Relaxed crystal structures

Mn4Sb3As (P-6m2), relaxed in r2SCAN:
{"group": "P-6m2", "cell": {"a": 4.041, "c": 11.687}, "sites": [["Mn", "2g", 0, 0, 0.1275], ["Mn", "2g", 0, 0, 0.3834], ["Sb", "1c", "1/3", "2/3", 0], ["Sb", "2i", "2/3", "1/3", 0.2539], ["As", "1d", "1/3", "2/3", 0.5]]}

MnCuAs (Pnma), relaxed in r2SCAN:
{"group": "Pnma", "cell": {"a": 6.555, "b": 3.844, "c": 7.22}, "sites": [["Cu", "4c", 0.3818, 0.25, 0.0567], ["Mn", "4c", 0.4611, 0.25, 0.6768], ["As", "4c", 0.2575, 0.25, 0.3749]]}

SrMnAs2 (P21/m), relaxed in r2SCAN:
{"group": "P2_1/m", "cell": {"a": 4.164, "b": 4.048, "c": 11.135, "beta": 91.9}, "sites": [["Sr", "2e", 0.2252, 0.25, 0.2205], ["Mn", "2e", 0.7502, 0.25, 0.5021], ["As", "2e", 0.2621, 0.25, 0.6363], ["As", "2e", 0.6912, 0.25, 0.0051]]}

SrMnAsF (P4/nmm), relaxed in r2SCAN:
{"group": "P4/nmm", "origin": 2, "cell": {"a": 4.129, "c": 9.103}, "sites": [["Sr", "2c", 0.25, 0.25, 0.1515], ["Mn", "2b", 0.75, 0.25, 0.5], ["As", "2c", 0.25, 0.25, 0.665], ["F", "2a", 0.75, 0.25, 0]]}

CaMnAs2 (P21/m), relaxed in r2SCAN:
{"group": "P2_1/m", "cell": {"a": 4.05, "b": 3.966, "c": 10.591, "beta": 91.45}, "sites": [["Ca", "2e", 0.2289, 0.25, 0.219], ["Mn", "2e", 0.7502, 0.25, 0.5018], ["As", "2e", 0.26, 0.25, 0.6471], ["As", "2e", 0.7003, 0.25, 0.005]]}

YMnAs2 (P21/m), relaxed in r2SCAN:
{"group": "P2_1/m", "cell": {"a": 3.964, "b": 3.937, "c": 10.108, "beta": 91.02}, "sites": [["Y", "2e", 0.2626, 0.25, 0.2211], ["Mn", "2e", 0.7485, 0.25, 0.5008], ["As", "2e", 0.2392, 0.25, 0.663], ["As", "2e", 0.7495, 0.25, 0]]}
